Relaxed structures: CsAuH3

Films of CsAuH3 with (100) faces were cut to different thicknesses. Each has the bulk's composition, and bare surfaces. Indices refer to the conventional cell of the ordered crystal (I4/mmm). The in-plane lattice was held at the bulk's, and all atoms relaxed.

CsAuH3 (I4/mmm), relaxed in HSE06 (VASP):
{"group": "I4/mmm", "cell": {"a": 6.507, "c": 9.214}, "sites": [["Au", "2a", 0, 0, 0], ["Au", "2b", 0, 0, 0.5], ["Cs", "4d", 0, 0.5, 0.25], ["H", "4e", 0, 0, 0.1794], ["H", "8h", 0.1778, 0.1778, 0.5]]}

CsAuH3 (I4/mmm), relaxed in PBEsol (GPAW):
{"group": "I4/mmm", "cell": {"a": 6.238, "c": 8.915}, "sites": [["Au", "2a", 0, 0, 0], ["Au", "2b", 0, 0, 0.5], ["Cs", "4d", 0, 0.5, 0.25], ["H", "4e", 0, 0, 0.1874], ["H", "8h", 0.1885, 0.1885, 0.5]]}

The (100) surface of CsAuH3 (I4/mmm), 6.2 Å film, relaxed in HSE06 (VASP):
20
Lattice="6.5058 0 0 0 9.2147 0 0 0 18.4514" pbc="T T F"
H 2.115 0 6.438
H 4.391 0 6.438
Au 3.253 0 7.602
Cs 0 2.279 7.621
Cs 0 6.936 7.621
H 3.253 2.957 7.729
H 3.253 6.258 7.729
Au 3.253 4.607 7.754
H 2.087 0 8.758
H 4.419 0 8.758
H 1.166 4.607 9.694
H 5.34 4.607 9.694
Au 0 0 10.698
H 0 1.651 10.722
H 0 7.564 10.722
Cs 3.253 2.329 10.831
Au 0 4.607 10.85
Cs 3.253 6.886 10.831
H 1.138 4.607 12.013
H 5.367 4.607 12.013

The (100) surface of CsAuH3 (I4/mmm), 6.2 Å film, relaxed in PBEsol (GPAW):
20
Lattice="6.2372 0 0 0 8.915 0 0 0 18.4514" pbc="T T F"
H 1.972 0 6.587
H 4.265 0 6.587
Cs 0 2.254 7.559
Cs 0 6.661 7.559
Au 3.119 0 7.771
H 3.119 2.791 7.909
H 3.119 6.124 7.909
Au 3.119 4.457 7.98
H 1.916 0 8.934
H 4.321 0 8.934
H 1.202 4.457 9.517
H 5.035 4.457 9.517
Au 0 0 10.471
H 0 1.667 10.543
H 0 7.248 10.543
Au 0 4.457 10.681
Cs 3.119 2.203 10.893
Cs 3.119 6.712 10.893
H 1.146 4.457 11.864
H 5.091 4.457 11.864

The (100) surface of CsAuH3 (I4/mmm), 6.2 Å film, relaxed in r2SCAN (VASP):
20
Lattice="6.4185 0 0 0 9.0791 0 0 0 18.4514" pbc="T T F"
H 2.071 0 6.469
H 4.348 0 6.469
Au 3.209 0 7.636
Cs 0 2.277 7.607
Cs 0 6.802 7.607
H 3.209 2.892 7.777
Au 3.209 4.54 7.815
H 3.209 6.187 7.777
H 2.038 0 8.791
H 4.381 0 8.791
H 1.172 4.54 9.66
H 5.247 4.54 9.66
Au 0 0 10.636
H 0 1.647 10.675
H 0 7.432 10.675
Cs 3.209 2.263 10.845
Au 0 4.54 10.815
Cs 3.209 6.816 10.845
H 1.139 4.54 11.983
H 5.28 4.54 11.983

The (100) surface of CsAuH3 (I4/mmm), 9.3 Å film, relaxed in HSE06 (VASP):
30
Lattice="6.5058 0 0 0 9.2147 0 0 0 21.5672" pbc="T T F"
H 2.116 0 6.325
H 4.389 0 6.325
Au 3.253 0 7.489
Cs 0 2.266 7.565
H 3.253 2.957 7.639
H 3.253 6.258 7.639
Cs 0 6.949 7.565
Au 3.253 4.607 7.661
H 2.087 0 8.644
H 4.419 0 8.644
H 1.157 4.607 9.625
H 5.349 4.607 9.625
Au 0 0 10.784
H 0 1.653 10.784
Cs 3.253 2.275 10.784
Au 0 4.607 10.784
Cs 3.253 6.94 10.784
H 0 7.562 10.784
H 1.157 4.607 11.942
H 5.349 4.607 11.942
H 2.087 0 12.924
H 4.419 0 12.924
H 3.253 2.957 13.929
Au 3.253 4.607 13.906
H 3.253 6.258 13.929
Cs 0 2.266 14.002
Cs 0 6.949 14.002
Au 3.253 0 14.078
H 2.116 0 15.242
H 4.389 0 15.242

The (100) surface of CsAuH3 (I4/mmm), 9.3 Å film, relaxed in PBEsol (GPAW):
30
Lattice="6.2372 0 0 0 8.915 0 0 0 21.5672" pbc="T T F"
H 1.977 0 6.456
H 4.26 0 6.456
Au 3.119 0 7.638
Cs 0 2.224 7.642
Cs 0 6.691 7.642
H 3.119 2.792 7.781
Au 3.119 4.457 7.842
H 3.119 6.123 7.781
H 1.932 0 8.805
H 4.306 0 8.805
H 1.182 4.457 9.606
H 5.055 4.457 9.606
Au 0 0 10.784
H 0 1.67 10.784
Cs 3.119 2.182 10.784
Au 0 4.457 10.784
Cs 3.119 6.733 10.784
H 0 7.245 10.784
H 1.182 4.457 11.961
H 5.055 4.457 11.961
H 1.932 0 12.762
H 4.306 0 12.762
Au 3.119 4.457 13.725
H 3.119 2.792 13.786
H 3.119 6.123 13.786
Au 3.119 0 13.929
Cs 0 2.224 13.925
Cs 0 6.691 13.925
H 1.977 0 15.111
H 4.26 0 15.111

The (100) surface of CsAuH3 (I4/mmm), 9.3 Å film, relaxed in r2SCAN (VASP):
30
Lattice="6.4185 0 0 0 9.0791 0 0 0 21.5672" pbc="T T F"
H 2.073 0 6.362
H 4.346 0 6.362
Au 3.209 0 7.528
Cs 0 2.255 7.59
Cs 0 6.824 7.59
H 3.209 2.893 7.681
Au 3.209 4.54 7.717
H 3.209 6.186 7.681
H 2.041 0 8.684
H 4.378 0 8.684
H 1.162 4.54 9.624
H 5.256 4.54 9.624
Au 0 0 10.784
H 0 1.65 10.784
Cs 3.209 2.229 10.784
Au 0 4.54 10.784
Cs 3.209 6.85 10.784
H 0 7.429 10.784
H 1.162 4.54 11.944
H 5.256 4.54 11.944
H 2.041 0 12.883
H 4.378 0 12.883
Au 3.209 4.54 13.85
H 3.209 2.893 13.886
H 3.209 6.186 13.886
Au 3.209 0 14.039
Cs 0 2.255 13.978
Cs 0 6.824 13.978
H 2.073 0 15.205
H 4.346 0 15.205

The (100) surface of CsAuH3 (I4/mmm), 12.5 Å film, relaxed in HSE06 (VASP):
40
Lattice="6.5058 0 0 0 9.2147 0 0 0 24.6831" pbc="T T F"
H 2.115 0 6.261
H 4.391 0 6.261
Au 3.253 0 7.424
Cs 0 2.262 7.479
Cs 0 6.953 7.479
H 3.253 2.957 7.56
Au 3.253 4.607 7.583
H 3.253 6.258 7.56
H 2.087 0 8.579
H 4.419 0 8.579
H 1.157 4.607 9.529
H 5.348 4.607 9.529
Au 0 0 10.679
H 0 1.653 10.681
Cs 3.253 2.285 10.714
Au 0 4.607 10.685
Cs 3.253 6.929 10.714
H 0 7.562 10.681
H 1.158 4.607 11.842
H 5.348 4.607 11.842
H 2.095 0 12.842
H 4.411 0 12.842
Au 3.253 0 13.998
Cs 0 2.322 13.969
H 3.253 2.954 14.002
Au 3.253 4.607 14.004
H 3.253 6.26 14.002
Cs 0 6.893 13.969
H 2.096 0 15.155
H 4.41 0 15.155
H 1.166 4.607 16.104
H 5.34 4.607 16.104
Au 0 0 17.1
H 0 1.651 17.123
H 0 7.564 17.123
Cs 3.253 2.346 17.204
Cs 3.253 6.869 17.204
Au 0 4.607 17.259
H 1.138 4.607 18.422
H 5.368 4.607 18.422

The (100) surface of CsAuH3 (I4/mmm), 12.5 Å film, relaxed in PBEsol (GPAW):
40
Lattice="6.2372 0 0 0 8.915 0 0 0 24.6831" pbc="T T F"
H 1.975 0 6.518
H 4.262 0 6.518
Cs 0 2.222 7.578
Cs 0 6.693 7.578
Au 3.119 0 7.701
H 3.119 2.791 7.835
H 3.119 6.124 7.835
Au 3.119 4.457 7.901
H 1.927 0 8.868
H 4.31 0 8.868
H 1.192 4.457 9.485
H 5.045 4.457 9.485
Au 0 0 10.646
H 0 1.669 10.665
Au 0 4.457 10.655
H 0 7.246 10.665
Cs 3.119 2.197 10.854
Cs 3.119 6.718 10.854
H 1.172 4.457 11.833
H 5.066 4.457 11.833
H 1.947 0 12.85
H 4.29 0 12.85
Cs 0 2.26 13.829
Cs 0 6.655 13.829
Au 3.119 0 14.028
H 3.119 2.788 14.018
Au 3.119 4.457 14.038
H 3.119 6.127 14.018
H 1.927 0 15.198
H 4.31 0 15.198
H 1.191 4.457 15.815
H 5.046 4.457 15.815
Au 0 0 16.782
H 0 1.666 16.848
H 0 7.249 16.848
Au 0 4.457 16.982
Cs 3.119 2.235 17.105
Cs 3.119 6.68 17.105
H 1.143 4.457 18.165
H 5.094 4.457 18.165

The (100) surface of CsAuH3 (I4/mmm), 12.5 Å film, relaxed in r2SCAN (VASP):
40
Lattice="6.4185 0 0 0 9.0791 0 0 0 24.6831" pbc="T T F"
H 2.072 0 6.327
H 4.347 0 6.327
Au 3.209 0 7.494
Cs 0 2.252 7.518
Cs 0 6.827 7.518
H 3.209 2.892 7.638
H 3.209 6.187 7.638
Au 3.209 4.54 7.674
H 2.041 0 8.65
H 4.377 0 8.65
H 1.163 4.54 9.53
H 5.256 4.54 9.53
Au 0 0 10.693
H 0 1.65 10.696
Au 0 4.54 10.688
H 0 7.429 10.696
Cs 3.209 2.245 10.753
Cs 3.209 6.834 10.753
H 1.16 4.54 11.848
H 5.259 4.54 11.848
H 2.049 0 12.835
H 4.369 0 12.835
Cs 0 2.295 13.93
Cs 0 6.785 13.93
Au 3.209 0 13.995
H 3.209 2.89 13.987
Au 3.209 4.54 13.99
H 3.209 6.189 13.987
H 2.046 0 15.153
H 4.372 0 15.153
H 1.168 4.54 16.033
H 5.251 4.54 16.033
Au 0 0 17.009
H 0 1.647 17.045
H 0 7.432 17.045
Cs 3.209 2.288 17.165
Au 0 4.54 17.189
Cs 3.209 6.791 17.165
H 1.137 4.54 18.357
H 5.281 4.54 18.357
